Relaxed structures from a DFT study of the reaction O-H* + HfCl4 → O-HfCl3* + HCl (first ligand exchange) on Si(100)-(2×1), with one OH and one H on each dimer, and every OH on the same side of the row

They can include metastable forms and reference structures, such as a clean host or a free molecule. Learned potentials proposed many of the starting structures, and made any amorphous part.

A slab (H24O4Si56), relaxed in r2SCAN+rVV10 with the first 32 atoms held:
84
Lattice="10.8715 0 0 0 10.8715 0 0 0 27.5" pbc="T T F"
H 0.806 0.806 6.005
H 6.239 0.804 6
H 1.912 1.912 6.005
H 7.35 1.914 6
H 3.524 3.524 6.005
H 8.957 3.522 6
H 4.63 4.63 6.005
H 10.068 4.632 6
H 0.804 6.239 6
H 6.242 6.242 6.005
H 7.348 7.348 6.005
H 1.914 7.35 6
H 3.522 8.957 6
H 8.959 8.959 6.005
H 4.632 10.068 6
H 10.066 10.066 6.005
Si 0 0 6.928
Si 5.436 0 6.928
Si 2.718 2.718 6.928
Si 8.154 2.718 6.928
Si 0 5.436 6.928
Si 5.436 5.436 6.928
Si 2.718 8.154 6.928
Si 8.154 8.154 6.928
Si 4.077 1.359 8.287
Si 9.513 1.359 8.287
Si 1.359 4.077 8.287
Si 6.795 4.077 8.287
Si 4.077 6.795 8.287
Si 9.513 6.795 8.287
Si 1.359 9.513 8.287
Si 6.795 9.513 8.287
Si 8.131 0.023 9.643
Si 5.457 2.696 9.643
Si 10.849 2.741 9.643
Si 8.175 5.414 9.643
Si 2.695 5.459 9.644
Si 0.022 8.132 9.643
Si 5.413 8.176 9.643
Si 2.739 10.85 9.643
Si 1.357 1.359 10.922
Si 4.075 4.076 10.922
Si 6.793 6.794 10.922
Si 9.511 9.512 10.922
Si 6.795 1.36 11.079
Si 9.513 4.078 11.079
Si 1.359 6.796 11.079
Si 4.077 9.514 11.079
Si 2.726 2.707 12.241
Si 5.444 5.424 12.241
Si 8.162 8.142 12.241
Si 0.008 10.86 12.241
Si 8.158 2.716 12.476
Si 0.004 5.433 12.477
Si 2.722 8.151 12.477
Si 5.44 10.869 12.477
Si 9.583 1.279 13.72
Si 4.013 1.424 13.731
Si 1.43 3.997 13.72
Si 6.732 4.141 13.731
Si 4.148 6.715 13.719
Si 9.449 6.859 13.73
Si 6.866 9.433 13.719
Si 1.296 9.577 13.73
Si 2.218 0.502 14.941
Si 0.496 2.207 14.944
Si 4.936 3.22 14.941
Si 3.214 4.925 14.944
Si 7.654 5.938 14.941
Si 5.932 7.643 14.944
Si 10.372 8.656 14.94
Si 8.65 10.361 14.944
H 2.581 0.136 16.344
H 5.3 2.855 16.344
H 8.018 5.572 16.343
H 10.735 8.291 16.344
O 10.837 2.591 16.476
O 2.685 5.311 16.476
O 5.402 8.028 16.476
O 8.12 10.745 16.476
H 8.662 0.502 16.963
H 0.508 3.219 16.964
H 3.229 5.938 16.963
H 5.946 8.654 16.964

A slab (Cl4H24HfO4Si56), relaxed in r2SCAN+rVV10 with the first 32 atoms held:
89
Lattice="10.8715 0 0 0 10.8715 0 0 0 27.5" pbc="T T F"
H 0.806 0.806 6.005
H 6.239 0.804 6
H 1.912 1.912 6.005
H 7.35 1.914 6
H 3.524 3.524 6.005
H 8.957 3.522 6
H 4.63 4.63 6.005
H 10.068 4.632 6
H 0.804 6.239 6
H 6.242 6.242 6.005
H 7.348 7.348 6.005
H 1.914 7.35 6
H 3.522 8.957 6
H 8.959 8.959 6.005
H 4.632 10.068 6
H 10.066 10.066 6.005
Si 0 0 6.928
Si 5.436 0 6.928
Si 2.718 2.718 6.928
Si 8.154 2.718 6.928
Si 0 5.436 6.928
Si 5.436 5.436 6.928
Si 2.718 8.154 6.928
Si 8.154 8.154 6.928
Si 4.077 1.359 8.287
Si 9.513 1.359 8.287
Si 1.359 4.077 8.287
Si 6.795 4.077 8.287
Si 4.077 6.795 8.287
Si 9.513 6.795 8.287
Si 1.359 9.513 8.287
Si 6.795 9.513 8.287
Si 8.134 0.028 9.645
Si 5.471 2.701 9.642
Si 10.844 2.737 9.643
Si 8.166 5.406 9.645
Si 2.697 5.462 9.642
Si 0.024 8.146 9.645
Si 5.412 8.173 9.643
Si 2.732 10.84 9.642
Si 1.336 1.337 10.918
Si 4.096 4.092 10.911
Si 6.778 6.781 10.925
Si 9.522 9.533 10.932
Si 6.814 1.375 11.085
Si 9.497 4.061 11.081
Si 1.363 6.806 11.073
Si 4.072 9.507 11.077
Si 2.758 2.674 12.169
Si 8.178 8.126 12.201
Si 10.851 0.021 12.306
Si 5.424 5.439 12.287
Si 5.449 0.001 12.443
Si 10.86 5.437 12.436
Si 8.163 2.715 12.534
Si 2.718 8.152 12.494
Si 1.45 3.98 13.58
Si 6.876 9.422 13.638
Si 4.028 1.423 13.695
Si 9.449 6.854 13.711
Si 1.293 9.581 13.747
Si 6.729 4.16 13.77
Si 4.124 6.735 13.796
Si 9.559 1.29 13.866
Si 2.266 0.492 14.937
Si 0.601 2.236 14.901
Si 4.922 3.211 14.939
Si 3.166 4.867 14.902
Si 7.647 5.982 14.948
Si 5.948 7.701 14.946
Si 10.381 8.624 14.944
Si 8.611 10.268 14.976
H 2.676 0.168 16.332
H 10.731 8.218 16.337
H 5.214 2.829 16.351
O 2.387 5.011 16.387
H 8.029 5.692 16.358
O 0.439 2.934 16.478
O 5.545 8.22 16.465
O 7.921 10.378 16.486
H 1.049 3.7 16.6
H 6.138 8.897 16.819
Cl 8.227 2.881 17.011
H 2.859 5.351 17.154
H 8.527 10.578 17.212
Cl 10.842 0.246 17.865
Hf 10.115 2.454 18.306
Cl 0.54 4.216 19.164
Cl 9.027 1.935 20.3

A slab (Cl4H24HfO4Si56), relaxed in r2SCAN+rVV10 with the first 32 atoms held:
89
Lattice="10.8715 0 0 0 10.8715 0 0 0 27.5" pbc="T T F"
H 0.806 0.806 6.005
H 6.239 0.804 6
H 1.912 1.912 6.005
H 7.35 1.914 6
H 3.524 3.524 6.005
H 8.957 3.522 6
H 4.63 4.63 6.005
H 10.068 4.632 6
H 0.804 6.239 6
H 6.242 6.242 6.005
H 7.348 7.348 6.005
H 1.914 7.35 6
H 3.522 8.957 6
H 8.959 8.959 6.005
H 4.632 10.068 6
H 10.066 10.066 6.005
Si 0 0 6.928
Si 5.436 0 6.928
Si 2.718 2.718 6.928
Si 8.154 2.718 6.928
Si 0 5.436 6.928
Si 5.436 5.436 6.928
Si 2.718 8.154 6.928
Si 8.154 8.154 6.928
Si 4.077 1.359 8.287
Si 9.513 1.359 8.287
Si 1.359 4.077 8.287
Si 6.795 4.077 8.287
Si 4.077 6.795 8.287
Si 9.513 6.795 8.287
Si 1.359 9.513 8.287
Si 6.795 9.513 8.287
Si 8.127 0.021 9.638
Si 5.451 2.703 9.649
Si 10.85 2.739 9.64
Si 8.17 5.414 9.646
Si 2.699 5.458 9.641
Si 0.03 8.13 9.641
Si 5.414 8.178 9.645
Si 2.741 10.848 9.646
Si 1.359 1.361 10.92
Si 4.071 4.087 10.936
Si 6.786 6.794 10.93
Si 9.513 9.512 10.905
Si 6.779 1.345 11.073
Si 9.51 4.071 11.072
Si 1.38 6.802 11.079
Si 4.085 9.515 11.086
Si 2.728 2.702 12.246
Si 8.173 8.144 12.229
Si 0.002 10.86 12.227
Si 5.426 5.448 12.271
Si 0.021 5.427 12.448
Si 5.429 0.002 12.503
Si 8.139 2.698 12.454
Si 2.743 8.157 12.496
Si 9.57 1.281 13.704
Si 1.424 4.001 13.705
Si 6.713 4.111 13.707
Si 9.483 6.85 13.694
Si 6.885 9.434 13.722
Si 1.299 9.59 13.711
Si 3.993 1.428 13.766
Si 4.152 6.741 13.806
Si 2.164 0.524 14.947
Si 0.46 2.224 14.929
Si 7.72 5.864 14.881
Si 6.064 7.598 14.932
Si 10.42 8.616 14.929
Si 8.713 10.313 14.91
Si 4.925 3.231 14.961
Si 3.191 4.916 14.966
H 8.043 5.534 16.303
H 10.796 8.263 16.325
H 2.417 0.165 16.368
O 10.743 2.575 16.441
H 5.31 2.915 16.367
Cl 5.225 10.764 16.377
O 2.576 5.223 16.48
O 8.247 10.652 16.516
O 6.002 7.943 16.623
H 8.751 0.459 16.99
H 0.436 3.085 17.032
H 3.114 5.708 17.111
H 6.399 7.211 17.121
Hf 6.666 9.739 17.987
Cl 8.379 8.123 18.404
Cl 7.386 0.721 19.235
Cl 5.056 8.978 19.493

A slab (Cl4H24HfO4Si56), relaxed in r2SCAN+rVV10 with the first 32 atoms held:
89
Lattice="10.8715 0 0 0 10.8715 0 0 0 27.5" pbc="T T F"
H 0.806 0.806 6.005
H 6.239 0.804 6
H 1.912 1.912 6.005
H 7.35 1.914 6
H 3.524 3.524 6.005
H 8.957 3.522 6
H 4.63 4.63 6.005
H 10.068 4.632 6
H 0.804 6.239 6
H 6.242 6.242 6.005
H 7.348 7.348 6.005
H 1.914 7.35 6
H 3.522 8.957 6
H 8.959 8.959 6.005
H 4.632 10.068 6
H 10.066 10.066 6.005
Si 0 0 6.928
Si 5.436 0 6.928
Si 2.718 2.718 6.928
Si 8.154 2.718 6.928
Si 0 5.436 6.928
Si 5.436 5.436 6.928
Si 2.718 8.154 6.928
Si 8.154 8.154 6.928
Si 4.077 1.359 8.287
Si 9.513 1.359 8.287
Si 1.359 4.077 8.287
Si 6.795 4.077 8.287
Si 4.077 6.795 8.287
Si 9.513 6.795 8.287
Si 1.359 9.513 8.287
Si 6.795 9.513 8.287
Si 8.136 0.026 9.645
Si 5.471 2.701 9.641
Si 10.845 2.738 9.645
Si 8.166 5.406 9.644
Si 2.696 5.463 9.642
Si 0.025 8.145 9.645
Si 5.41 8.173 9.645
Si 2.732 10.84 9.641
Si 1.337 1.336 10.918
Si 4.097 4.093 10.91
Si 6.779 6.779 10.925
Si 9.523 9.53 10.932
Si 6.813 1.372 11.084
Si 9.499 4.067 11.082
Si 1.363 6.807 11.076
Si 4.067 9.505 11.079
Si 2.759 2.676 12.167
Si 8.182 8.12 12.2
Si 10.854 0.018 12.304
Si 5.422 5.44 12.288
Si 10.861 5.444 12.444
Si 5.448 10.868 12.441
Si 8.162 2.718 12.526
Si 2.713 8.153 12.504
Si 1.455 3.984 13.58
Si 6.882 9.418 13.629
Si 4.029 1.421 13.69
Si 9.45 6.861 13.725
Si 6.73 4.158 13.766
Si 4.128 6.737 13.8
Si 1.281 9.58 13.76
Si 9.565 1.298 13.851
Si 2.268 0.494 14.937
Si 0.603 2.242 14.901
Si 4.927 3.206 14.938
Si 3.171 4.866 14.906
Si 5.955 7.702 14.949
Si 7.648 5.973 14.952
Si 10.358 8.643 14.971
Si 8.593 10.305 14.972
H 2.695 0.174 16.326
H 5.228 2.825 16.35
O 2.391 5.005 16.391
H 8.027 5.66 16.36
H 10.716 8.233 16.359
O 0.438 2.94 16.478
O 5.549 8.218 16.468
O 7.896 10.49 16.468
H 1.061 3.695 16.602
H 6.13 8.898 16.833
H 7.95 0.489 16.885
Cl 8.289 2.776 17.044
H 2.863 5.339 17.161
Cl 0.155 0.224 17.949
Hf 10.224 2.375 18.353
Cl 0.723 4.069 19.227
Cl 9.064 1.924 20.32

A slab (Cl4H24HfO4Si56), relaxed in r2SCAN+rVV10 with the first 32 atoms held:
89
Lattice="10.8715 0 0 0 10.8715 0 0 0 27.5" pbc="T T F"
H 0.806 0.806 6.006
H 6.239 0.804 6
H 1.912 1.912 6.006
H 7.35 1.914 6
H 3.524 3.524 6.006
H 8.957 3.522 6
H 4.63 4.63 6.006
H 10.068 4.632 6
H 0.804 6.239 6
H 6.242 6.242 6.006
H 7.348 7.348 6.006
H 1.914 7.35 6
H 3.522 8.957 6
H 8.959 8.959 6.006
H 4.632 10.068 6
H 10.066 10.066 6.006
Si 0 0 6.928
Si 5.436 0 6.928
Si 2.718 2.718 6.928
Si 8.154 2.718 6.928
Si 0 5.436 6.928
Si 5.436 5.436 6.928
Si 2.718 8.154 6.928
Si 8.154 8.154 6.928
Si 4.077 1.359 8.287
Si 9.513 1.359 8.287
Si 1.359 4.077 8.287
Si 6.795 4.077 8.287
Si 4.077 6.795 8.287
Si 9.513 6.795 8.287
Si 1.359 9.513 8.287
Si 6.795 9.513 8.287
Si 8.13 0.021 9.644
Si 5.465 2.693 9.641
Si 10.852 2.743 9.642
Si 8.175 5.414 9.646
Si 2.69 5.457 9.642
Si 0.017 8.138 9.648
Si 5.415 8.178 9.642
Si 2.738 10.848 9.645
Si 1.355 1.359 10.922
Si 4.077 4.072 10.908
Si 6.796 6.802 10.922
Si 9.503 9.515 10.934
Si 6.802 1.36 11.083
Si 9.521 4.08 11.08
Si 1.35 6.791 11.078
Si 4.078 9.511 11.079
Si 10.863 0.01 12.248
Si 2.75 2.689 12.233
Si 5.431 5.433 12.221
Si 8.169 8.131 12.26
Si 8.172 2.72 12.478
Si 0 5.437 12.493
Si 2.709 8.149 12.466
Si 5.444 10.866 12.475
Si 4.028 1.411 13.745
Si 1.456 3.988 13.694
Si 6.729 4.156 13.687
Si 4.136 6.719 13.714
Si 6.864 9.435 13.721
Si 1.282 9.582 13.702
Si 9.582 1.294 13.768
Si 9.448 6.853 13.776
Si 0.576 2.188 14.928
Si 4.992 3.2 14.936
Si 3.258 4.882 14.911
Si 7.614 5.939 14.94
Si 5.911 7.65 14.941
Si 10.383 8.669 14.949
Si 2.247 0.447 14.956
Si 8.645 10.344 14.964
H 5.448 2.872 16.312
H 7.879 5.539 16.349
H 2.584 10.849 16.323
H 10.776 8.377 16.356
O 0.205 2.739 16.515
H 10.22 3.195 16.541
O 2.717 5.246 16.486
O 5.329 8 16.455
O 8.075 10.662 16.493
H 3.22 5.907 16.984
H 5.879 8.539 17.033
Cl 10.573 5.577 17.125
H 8.71 0.035 17.172
Cl 2.984 2.411 17.757
Hf 1.366 4.118 18.07
Cl 2.499 5.623 19.467
Cl 0.029 3.119 19.694

A slab (Cl3H23HfO4Si56), relaxed in r2SCAN+rVV10 with the first 32 atoms held:
87
Lattice="10.8715 0 0 0 10.8715 0 0 0 27.5" pbc="T T F"
H 0.806 0.806 6.005
H 6.239 0.804 6
H 1.912 1.912 6.005
H 7.35 1.914 6
H 3.524 3.524 6.005
H 8.957 3.522 6
H 4.63 4.63 6.005
H 10.068 4.632 6
H 0.804 6.239 6
H 6.242 6.242 6.005
H 7.348 7.348 6.005
H 1.914 7.35 6
H 3.522 8.957 6
H 8.959 8.959 6.005
H 4.632 10.068 6
H 10.066 10.066 6.005
Si 0 0 6.928
Si 5.436 0 6.928
Si 2.718 2.718 6.928
Si 8.154 2.718 6.928
Si 0 5.436 6.928
Si 5.436 5.436 6.928
Si 2.718 8.154 6.928
Si 8.154 8.154 6.928
Si 4.077 1.359 8.287
Si 9.513 1.359 8.287
Si 1.359 4.077 8.287
Si 6.795 4.077 8.287
Si 4.077 6.795 8.287
Si 9.513 6.795 8.287
Si 1.359 9.513 8.287
Si 6.795 9.513 8.287
Si 8.133 0.023 9.646
Si 5.472 2.695 9.638
Si 10.846 2.741 9.643
Si 8.164 5.414 9.647
Si 2.695 5.461 9.641
Si 0.02 8.145 9.645
Si 5.413 8.175 9.646
Si 2.738 10.838 9.642
Si 1.347 1.342 10.911
Si 4.097 4.085 10.902
Si 6.783 6.793 10.935
Si 9.514 9.525 10.936
Si 6.803 1.362 11.085
Si 9.5 4.073 11.077
Si 1.361 6.807 11.072
Si 4.076 9.505 11.086
Si 2.768 2.675 12.174
Si 8.173 8.133 12.238
Si 10.861 0.017 12.277
Si 5.421 5.435 12.271
Si 10.864 5.447 12.445
Si 8.155 2.717 12.502
Si 2.715 8.149 12.496
Si 5.448 10.863 12.469
Si 1.452 3.978 13.575
Si 4.021 1.415 13.716
Si 6.72 4.152 13.743
Si 9.451 6.854 13.743
Si 6.872 9.423 13.699
Si 1.287 9.585 13.736
Si 9.575 1.307 13.801
Si 4.127 6.721 13.788
Si 2.228 0.503 14.937
Si 0.573 2.264 14.907
Si 3.178 4.851 14.899
Si 4.938 3.197 14.953
Si 7.654 5.938 14.963
Si 5.944 7.662 14.975
Si 10.372 8.656 14.952
Si 8.63 10.34 14.967
H 2.591 0.162 16.344
H 5.3 2.832 16.35
O 0.396 2.929 16.408
H 8.03 5.562 16.358
H 10.741 8.294 16.352
O 2.494 5.093 16.459
O 5.453 8.117 16.489
O 8.015 10.622 16.487
H 2.465 6.003 16.785
H 6.013 8.751 16.949
H 8.579 0.177 17.139
Hf 1.11 3.831 17.944
Cl 0.493 6.086 18.379
Cl 3.144 2.877 18.584
Cl 10.581 2.859 19.54

A slab (Cl3H23HfO4Si56), relaxed in r2SCAN+rVV10 with the first 32 atoms held:
87
Lattice="10.8715 0 0 0 10.8715 0 0 0 27.5" pbc="T T F"
H 0.806 0.806 6.005
H 6.239 0.804 6
H 1.912 1.912 6.005
H 7.35 1.914 6
H 3.524 3.524 6.005
H 8.957 3.522 6
H 4.63 4.63 6.005
H 10.068 4.632 6
H 0.804 6.239 6
H 6.242 6.242 6.005
H 7.348 7.348 6.005
H 1.914 7.35 6
H 3.522 8.957 6
H 8.959 8.959 6.005
H 4.632 10.068 6
H 10.066 10.066 6.005
Si 0 0 6.928
Si 5.436 0 6.928
Si 2.718 2.718 6.928
Si 8.154 2.718 6.928
Si 0 5.436 6.928
Si 5.436 5.436 6.928
Si 2.718 8.154 6.928
Si 8.154 8.154 6.928
Si 4.077 1.359 8.287
Si 9.513 1.359 8.287
Si 1.359 4.077 8.287
Si 6.795 4.077 8.287
Si 4.077 6.795 8.287
Si 9.513 6.795 8.287
Si 1.359 9.513 8.287
Si 6.795 9.513 8.287
Si 8.128 0.026 9.641
Si 5.458 2.708 9.647
Si 10.85 2.737 9.644
Si 8.172 5.403 9.642
Si 2.699 5.458 9.645
Si 0.031 8.136 9.641
Si 5.411 8.176 9.642
Si 2.731 10.847 9.645
Si 1.347 1.352 10.931
Si 4.08 4.089 10.937
Si 6.78 6.778 10.913
Si 9.521 9.523 10.91
Si 6.795 1.368 11.077
Si 9.509 4.066 11.079
Si 1.374 6.803 11.08
Si 4.071 9.509 11.077
Si 2.744 2.688 12.231
Si 8.186 8.115 12.186
Si 10.849 0.008 12.268
Si 5.424 5.456 12.284
Si 0.015 5.427 12.449
Si 5.426 0.008 12.457
Si 8.156 2.707 12.494
Si 2.731 8.155 12.501
Si 6.898 9.439 13.611
Si 1.442 3.991 13.67
Si 6.723 4.142 13.73
Si 9.47 6.851 13.699
Si 1.292 9.592 13.722
Si 9.565 1.292 13.796
Si 4.009 1.412 13.755
Si 4.146 6.75 13.822
Si 7.689 5.923 14.92
Si 6.047 7.688 14.907
Si 10.391 8.633 14.923
Si 8.645 10.29 14.928
Si 2.188 0.513 14.952
Si 0.506 2.252 14.96
Si 4.941 3.216 14.953
Si 3.194 4.89 14.955
H 8.035 5.601 16.338
H 10.726 8.262 16.33
H 2.502 0.125 16.352
H 5.312 2.877 16.359
O 0.068 2.748 16.475
O 2.549 5.133 16.476
O 5.928 8.272 16.521
O 8.044 10.43 16.457
H 0.642 3.406 16.882
H 3.143 5.376 17.191
H 5.967 7.561 17.181
Cl 4.835 0.095 17.831
Hf 6.941 9.967 17.949
Cl 7.266 7.897 19.091
Cl 7.921 0.451 19.56

A slab (Cl3H23HfO4Si56), relaxed in r2SCAN+rVV10 with the first 32 atoms held:
87
Lattice="10.8715 0 0 0 10.8715 0 0 0 27.5" pbc="T T F"
H 0.806 0.806 6.006
H 6.239 0.804 6
H 1.912 1.912 6.006
H 7.35 1.914 6
H 3.524 3.524 6.006
H 8.957 3.522 6
H 4.63 4.63 6.006
H 10.068 4.632 6
H 0.804 6.239 6
H 6.242 6.242 6.006
H 7.348 7.348 6.006
H 1.914 7.35 6
H 3.522 8.957 6
H 8.959 8.959 6.006
H 4.632 10.068 6
H 10.066 10.066 6.006
Si 0 0 6.928
Si 5.436 0 6.928
Si 2.718 2.718 6.928
Si 8.154 2.718 6.928
Si 0 5.436 6.928
Si 5.436 5.436 6.928
Si 2.718 8.154 6.928
Si 8.154 8.154 6.928
Si 4.077 1.359 8.287
Si 9.513 1.359 8.287
Si 1.359 4.077 8.287
Si 6.795 4.077 8.287
Si 4.077 6.795 8.287
Si 9.513 6.795 8.287
Si 1.359 9.513 8.287
Si 6.795 9.513 8.287
Si 8.133 0.023 9.647
Si 5.472 2.695 9.637
Si 10.846 2.741 9.643
Si 8.165 5.414 9.647
Si 2.695 5.461 9.641
Si 0.02 8.145 9.646
Si 5.413 8.175 9.646
Si 2.738 10.839 9.642
Si 1.347 1.342 10.911
Si 4.097 4.085 10.901
Si 6.783 6.793 10.935
Si 9.514 9.525 10.937
Si 6.803 1.362 11.085
Si 9.5 4.073 11.077
Si 1.361 6.808 11.072
Si 4.076 9.506 11.086
Si 2.769 2.675 12.173
Si 8.172 8.134 12.24
Si 10.862 0.018 12.278
Si 5.422 5.434 12.269
Si 10.864 5.448 12.445
Si 8.156 2.717 12.501
Si 2.715 8.15 12.495
Si 5.448 10.863 12.47
Si 1.452 3.978 13.573
Si 4.021 1.416 13.716
Si 6.721 4.151 13.742
Si 9.452 6.854 13.743
Si 6.871 9.423 13.703
Si 1.287 9.586 13.737
Si 9.576 1.308 13.8
Si 4.127 6.72 13.783
Si 2.228 0.505 14.937
Si 0.573 2.266 14.905
Si 3.177 4.851 14.895
Si 4.938 3.197 14.951
Si 7.654 5.938 14.961
Si 5.941 7.659 14.973
Si 10.372 8.656 14.953
Si 8.632 10.342 14.969
H 2.592 0.165 16.344
H 5.299 2.832 16.349
O 0.397 2.937 16.404
H 8.028 5.562 16.357
H 10.742 8.294 16.352
O 2.486 5.1 16.45
O 5.44 8.102 16.488
O 8.022 10.629 16.489
H 2.545 5.993 16.814
H 6.001 8.724 16.963
H 8.587 0.191 17.136
Hf 1.102 3.84 17.945
Cl 0.496 6.089 18.399
Cl 3.141 2.904 18.6
Cl 10.57 2.851 19.527

A slab (Cl3H23HfO4Si56), relaxed in r2SCAN+rVV10 with the first 32 atoms held:
87
Lattice="10.8715 0 0 0 10.8715 0 0 0 27.5" pbc="T T F"
H 0.806 0.806 6.006
H 6.239 0.804 6
H 1.912 1.912 6.006
H 7.35 1.914 6
H 3.524 3.524 6.006
H 8.957 3.522 6
H 4.63 4.63 6.006
H 10.068 4.632 6
H 0.804 6.239 6
H 6.242 6.242 6.006
H 7.348 7.348 6.006
H 1.914 7.35 6
H 3.522 8.957 6
H 8.959 8.959 6.006
H 4.632 10.068 6
H 10.066 10.066 6.006
Si 0 0 6.928
Si 5.436 0 6.928
Si 2.718 2.718 6.928
Si 8.154 2.718 6.928
Si 0 5.436 6.928
Si 5.436 5.436 6.928
Si 2.718 8.154 6.928
Si 8.154 8.154 6.928
Si 4.077 1.359 8.287
Si 9.513 1.359 8.287
Si 1.359 4.077 8.287
Si 6.795 4.077 8.287
Si 4.077 6.795 8.287
Si 9.513 6.795 8.287
Si 1.359 9.513 8.287
Si 6.795 9.513 8.287
Si 8.135 0.022 9.645
Si 5.471 2.695 9.639
Si 10.845 2.743 9.642
Si 8.164 5.415 9.647
Si 2.695 5.46 9.641
Si 0.021 8.143 9.647
Si 5.414 8.174 9.646
Si 2.737 10.841 9.643
Si 1.347 1.348 10.911
Si 4.096 4.086 10.904
Si 6.784 6.793 10.938
Si 9.514 9.523 10.938
Si 6.806 1.361 11.083
Si 9.5 4.075 11.077
Si 1.361 6.803 11.073
Si 4.075 9.503 11.082
Si 2.763 2.684 12.18
Si 8.174 8.132 12.245
Si 10.863 0.019 12.272
Si 5.42 5.437 12.272
Si 8.16 2.716 12.499
Si 10.86 5.449 12.45
Si 2.719 8.144 12.492
Si 5.451 10.859 12.463
Si 1.436 3.977 13.593
Si 4.023 1.411 13.704
Si 6.725 4.15 13.738
Si 6.867 9.421 13.704
Si 1.289 9.58 13.724
Si 9.577 1.304 13.799
Si 4.122 6.716 13.792
Si 9.453 6.856 13.755
Si 2.241 0.486 14.923
Si 0.586 2.235 14.907
Si 4.937 3.195 14.934
Si 3.17 4.842 14.9
Si 10.375 8.668 14.949
Si 7.652 5.934 14.963
Si 5.941 7.654 14.974
Si 8.629 10.342 14.964
H 2.603 0.16 16.335
H 5.264 2.839 16.347
O 0.439 2.858 16.428
H 8.009 5.552 16.36
H 10.756 8.347 16.352
O 2.528 5.036 16.482
O 5.463 8.088 16.5
O 8.022 10.627 16.487
H 6.028 8.716 16.962
H 8.594 0.178 17.136
H 3.195 5.306 17.13
Hf 0.921 3.929 17.942
Cl 10.783 6.037 17.973
Cl 2.985 3.576 19.035
Cl 10.433 2.839 19.495
